Relaxed structures: P-3m1 CaMg2Sb2(0001) on C2/m CuNbO3(021)

4 cells of CaMg2Sb2(0001) on 1 of CuNbO3(021), with [2-1-10] along [1-12]; the film is strained by +2.2% and −2.4% in the plane and +0.2% along its normal. The learned potential PET-MAD placed the film on the substrate, for up to three pairs of terminations. DFT then relaxed up to 6 Å on each side of the interface, with the rest of the substrate held and the rest of the film rigid, and the same atoms of each slab alone.

The interface (12 Ca, 28 Cu, 24 Mg, 28 Nb, 84 O and 24 Sb atoms), relaxed in r2SCAN+rVV10:
200
Lattice="9.0895 0 0 -4.417 8.2236 0 0 0 60.48" pbc="T T F"
O -1.269 3.299 7.218
O 4.749 2.511 7.481
O 2.204 0.857 7.825
Cu 8.178 1.591 7.908
Cu 5.404 0.882 8.097
O -2.238 6.21 8.264
Nb -1.407 4.525 8.547
O 4.288 8.059 8.456
O 3.634 5.245 8.668
O 1.595 7.497 8.747
Nb 4.434 3.556 8.904
Nb -2.872 7.988 8.966
O 0.232 4.67 9.309
Nb 3.035 6.884 9.637
O 6.231 3.745 9.665
Cu 0.566 2.957 9.846
O 3.445 2.561 10.041
Cu 6.821 2.005 10.148
O 1.011 1.261 10.415
O -1.31 7.978 10.354
O 4.927 7.025 10.744
O 7.333 0.363 10.851
O 2.406 5.823 11.207
Cu -0.698 6.459 11.246
Nb 3.016 1.336 11.557
Cu 5.609 5.618 11.676
Nb -0.176 0.466 11.984
O -0.08 4.903 12.075
O 2.255 3.08 12.251
O 4.619 1.316 12.394
O 6.198 4.105 12.471
O -0.6 2.197 12.611
O 1.749 0.437 12.726
Nb 1.827 4.814 12.719
Cu 0.687 7.962 13.129
Nb -1.312 3.885 13.303
O 3.932 7.612 13.41
Cu -1.975 7.111 13.493
O 3.426 4.923 13.924
O 1.369 6.482 13.965
O 0.699 4.045 14.358
O -1.359 5.605 14.4
Cu 4.043 3.417 14.831
O 7.224 2.916 14.913
Nb 3.38 6.643 15.02
Cu 1.381 2.566 15.195
O 4.736 1.867 15.598
Nb 0.241 5.715 15.604
O 7.084 0.107 15.713
O 4.928 6.494 15.918
O 1.931 1.037 15.975
O -0.225 7.423 16.18
Nb 6.618 1.816 16.288
O 2.123 5.664 16.295
Cu 5.478 4.965 16.698
Nb 3.479 0.888 16.872
O -0.365 4.615 16.98
Cu 2.816 4.114 17.062
O -0.872 1.926 17.493
O 6.16 3.485 17.535
O 5.49 1.048 17.927
O 3.433 2.607 17.969
Cu 8.834 0.42 18.4
O -1.49 8.142 18.482
Nb -0.918 3.646 18.59
Cu 1.755 7.792 18.764
Nb 5.032 2.717 19.174
O 5.11 7.093 19.167
O -1.631 5.334 19.282
O 0.63 3.496 19.487
O 2.306 6.263 19.544
O 4.567 4.426 19.749
O 6.915 2.666 19.864
Nb -2.097 7.043 19.858
Cu 1.18 1.968 20.267
Nb 3.854 6.114 20.442
O 4.426 1.618 20.549
Cu 7.608 1.117 20.631
O 1.862 0.488 21.104
O -0.497 7.152 21.062
O -3.224 6.275 21.497
O 3.807 7.834 21.538
Cu 0.12 5.646 21.969
O 3.301 5.145 22.052
Nb 3.873 0.649 22.159
Cu -2.543 4.795 22.333
O 0.812 4.096 22.736
Nb -3.682 7.944 22.743
O 3.161 2.337 22.851
O 5.421 0.499 23.056
O 7.098 3.266 23.114
O 0.269 1.429 23.319
Nb 2.695 4.045 23.427
O -1.8 7.893 23.434
Cu 1.555 7.194 23.836
Nb -0.444 3.117 24.011
O 4.801 6.844 24.118
Cu -1.107 6.343 24.201
O 4.295 4.155 24.632
O 2.237 5.714 24.673
O 1.567 3.277 25.066
O -0.491 4.837 25.107
Cu 4.911 2.649 25.538
O -0.997 2.148 25.621
Nb 4.248 5.875 25.728
Cu 2.249 1.798 25.903
O 5.604 1.099 26.306
O 2.716 0.127 26.402
Nb 1.086 4.883 26.365
O 5.832 5.661 26.544
O 3.605 7.59 26.504
O 0.672 6.647 26.755
Nb 7.46 1.076 27.032
O 2.982 4.916 27.017
Nb 4.247 0.117 27.346
Cu 6.329 4.144 27.362
Cu 3.594 3.305 27.671
O 0.491 3.889 27.876
O 6.973 2.704 28.26
O -0.123 1.159 28.393
O 4.077 1.74 28.505
O 6.256 0.265 28.649
O -0.705 7.245 28.852
Cu -4.12 7.694 28.976
Nb -0.227 2.86 29.448
O 5.546 5.992 29.448
Cu 2.212 6.906 29.513
Nb 5.568 1.853 29.873
Nb -1.71 6.204 29.961
O -0.869 4.562 30.179
O 4.981 3.607 30.361
O 2.457 5.298 30.371
O 1.115 2.449 30.632
O 7.381 2.155 30.77
Nb 4.185 5.342 30.922
O 4.864 0.814 31.136
O -1.662 7.136 31.483
O 4.477 7.149 31.495
Cu 1.443 0.622 31.607
Cu 7.716 0.465 31.735
Mg 1.748 3.234 32.47
Mg 7.012 3.09 32.684
Mg -0.134 7.803 32.667
Mg 4.593 7.281 33.513
Sb 4.385 4.426 33.572
Sb -0.132 4.833 33.731
Sb 6.673 0.546 34.063
Sb 2.068 0.742 34.086
Ca 4.418 1.972 35.73
Ca -0.161 2.164 35.72
Ca 2.1 5.991 35.671
Ca -2.216 6.068 35.734
Sb 4.495 7.457 37.539
Sb 2.172 3.367 37.593
Sb 6.681 3.377 37.581
Sb -0.041 7.479 37.585
Mg 2.101 0.662 38.501
Mg 6.646 0.662 38.501
Mg -0.107 4.774 38.501
Mg 4.438 4.774 38.501
Mg 2.165 3.352 40.476
Mg 6.71 3.352 40.476
Mg -0.043 7.464 40.476
Mg 4.501 7.464 40.476
Sb 2.109 0.646 41.406
Sb 6.654 0.646 41.406
Sb -0.099 4.758 41.406
Sb 4.446 4.758 41.406
Ca -0.139 2.007 43.265
Ca 4.406 2.007 43.265
Ca -2.348 6.119 43.265
Ca 2.197 6.119 43.265
Sb 2.157 3.369 45.123
Sb 6.702 3.369 45.123
Sb -0.051 7.481 45.123
Sb 4.493 7.481 45.123
Mg 2.101 0.662 46.054
Mg 6.646 0.662 46.054
Mg -0.107 4.774 46.054
Mg 4.438 4.774 46.054
Mg 2.165 3.352 48.029
Mg 6.71 3.352 48.029
Mg -0.043 7.464 48.029
Mg 4.501 7.464 48.029
Sb 2.109 0.646 48.96
Sb 6.654 0.646 48.96
Sb -0.099 4.758 48.96
Sb 4.446 4.758 48.96
Ca -0.147 2.015 50.79
Ca 4.397 2.015 50.79
Ca -2.356 6.127 50.79
Ca 2.189 6.127 50.79
Sb 2.156 3.361 52.752
Sb 6.701 3.361 52.752
Sb -0.052 7.473 52.752
Sb 4.493 7.473 52.752
Mg 2.102 0.658 53.352
Mg 6.646 0.658 53.352
Mg -0.107 4.77 53.352
Mg 4.438 4.77 53.352

The strained slab of P-3m1 CaMg2Sb2(0001) alone (12 Ca, 24 Mg and 24 Sb atoms), relaxed in r2SCAN+rVV10:
60
Lattice="9.0895 0 0 -4.417 8.2236 0 0 0 33.6" pbc="T T F"
Mg 2.156 3.348 6.715
Mg 6.702 3.344 6.715
Mg -0.052 7.459 6.715
Mg 4.494 7.459 6.714
Sb 2.102 0.645 7.314
Sb 6.645 0.644 7.314
Sb -0.108 4.756 7.312
Sb 4.437 4.756 7.314
Ca -0.141 1.974 9.277
Ca 4.402 1.973 9.277
Ca -2.349 6.085 9.277
Ca 2.195 6.087 9.275
Sb 2.148 3.349 11.109
Sb 6.693 3.349 11.109
Sb -0.06 7.46 11.109
Sb 4.485 7.461 11.109
Mg 2.091 0.647 12.034
Mg 6.636 0.647 12.034
Mg -0.117 4.759 12.034
Mg 4.428 4.759 12.034
Mg 2.155 3.336 14.01
Mg 6.7 3.336 14.01
Mg -0.053 7.448 14.01
Mg 4.491 7.448 14.01
Sb 2.099 0.63 14.94
Sb 6.644 0.63 14.94
Sb -0.109 4.742 14.94
Sb 4.436 4.742 14.94
Ca -0.149 1.992 16.799
Ca 4.396 1.992 16.799
Ca -2.357 6.104 16.799
Ca 2.187 6.104 16.799
Sb 2.147 3.353 18.657
Sb 6.692 3.353 18.657
Sb -0.061 7.465 18.657
Sb 4.483 7.465 18.657
Mg 2.091 0.647 19.588
Mg 6.636 0.647 19.588
Mg -0.117 4.759 19.588
Mg 4.428 4.759 19.588
Mg 2.155 3.336 21.563
Mg 6.7 3.336 21.563
Mg -0.053 7.448 21.563
Mg 4.491 7.448 21.563
Sb 2.099 0.63 22.493
Sb 6.644 0.63 22.493
Sb -0.109 4.742 22.493
Sb 4.436 4.742 22.493
Ca -0.157 2 24.324
Ca 4.388 2 24.324
Ca -2.366 6.112 24.324
Ca 2.179 6.112 24.324
Sb 2.147 3.346 26.286
Sb 6.691 3.346 26.286
Sb -0.062 7.457 26.286
Sb 4.483 7.457 26.286
Mg 2.092 0.643 26.886
Mg 6.636 0.643 26.886
Mg -0.117 4.755 26.886
Mg 4.428 4.755 26.886
